Relaxed structures: Pm-3m TaIr3(111) on Fm-3m Pd(111)

1 cell of TaIr3(111) on 4 of Pd(111), with [1-10] along [10-1]; the film is strained by +0.3% and +0.3% in the plane and +0.0% along its normal. The learned potential PET-MAD placed the film on the substrate, for up to three pairs of terminations. DFT then relaxed up to 6 Å on each side of the interface, with the rest of the substrate held and the rest of the film rigid, and the same atoms of each slab alone.

The interface (18 Ir, 24 Pd and 6 Ta atoms), relaxed in r2SCAN+rVV10:
48
Lattice="5.5115 0 0 -2.7557 4.7731 0 0 0 38.4" pbc="T T F"
Pd 1.381 0.795 6.914
Pd 4.136 0.795 6.914
Pd 0.003 3.182 6.914
Pd 2.758 3.182 6.914
Pd 0.001 1.588 9.169
Pd 2.757 1.588 9.169
Pd -1.377 3.974 9.169
Pd 1.379 3.974 9.169
Pd 0 0 11.397
Pd 2.756 0 11.397
Pd -1.378 2.387 11.397
Pd 1.378 2.387 11.397
Pd 1.363 0.801 13.633
Pd 4.123 0.801 13.631
Pd 2.743 3.193 13.633
Pd -0.011 3.188 13.656
Pd -0.016 1.602 15.896
Pd 2.741 1.598 15.867
Pd -1.392 3.985 15.892
Pd 1.36 3.984 15.896
Pd 5.501 0.004 18.108
Pd 1.369 2.389 18.171
Pd 4.128 2.393 18.171
Pd -0.01 4.771 18.171
Ir 1.375 0.8 20.41
Ir 4.122 0.799 20.412
Ta -0.005 3.183 20.367
Ir 2.748 3.178 20.41
Ir -0.007 1.601 22.604
Ta 2.748 1.593 22.568
Ir -1.381 3.977 22.603
Ir 1.363 3.974 22.604
Ir 1.37 2.389 24.845
Ir 4.128 2.389 24.843
Ir -0.007 4.772 24.843
Ta 5.504 0.002 24.86
Ir 1.37 0.8 27.082
Ir 4.124 0.797 27.081
Ta -0.009 3.184 27.083
Ir 2.747 3.184 27.083
Ir -0.009 1.593 29.328
Ir -1.388 3.979 29.329
Ir 1.369 3.982 29.327
Ta 2.744 1.594 29.398
Ir 2.747 0.023 31.523
Ir 1.388 2.376 31.524
Ir 4.106 2.373 31.524
Ta 2.747 4.772 31.485

The strained slab of Pm-3m TaIr3(111) alone (18 Ir and 6 Ta atoms), relaxed in r2SCAN+rVV10:
24
Lattice="5.5115 0 0 -2.7557 4.7731 0 0 0 25.6" pbc="T T F"
Ir 1.394 0.811 7.254
Ir 4.086 0.817 7.251
Ta -0.004 3.179 7.277
Ir 2.745 3.152 7.254
Ir -0.019 1.604 9.441
Ta 2.737 1.597 9.366
Ir -1.389 3.978 9.441
Ir 1.352 3.979 9.441
Ir 2.739 0.002 11.675
Ta 5.496 0.003 11.702
Ir 1.361 2.391 11.675
Ir 4.118 2.391 11.676
Ir 1.359 0.803 13.915
Ir 4.113 0.8 13.915
Ta -0.02 3.187 13.916
Ir 2.736 3.188 13.917
Ir -0.019 1.596 16.162
Ta 2.733 1.597 16.232
Ir -1.399 3.983 16.162
Ir 1.358 3.985 16.161
Ta 5.492 0.003 18.318
Ir 2.736 0.026 18.357
Ir 1.377 2.379 18.357
Ir 4.095 2.376 18.358
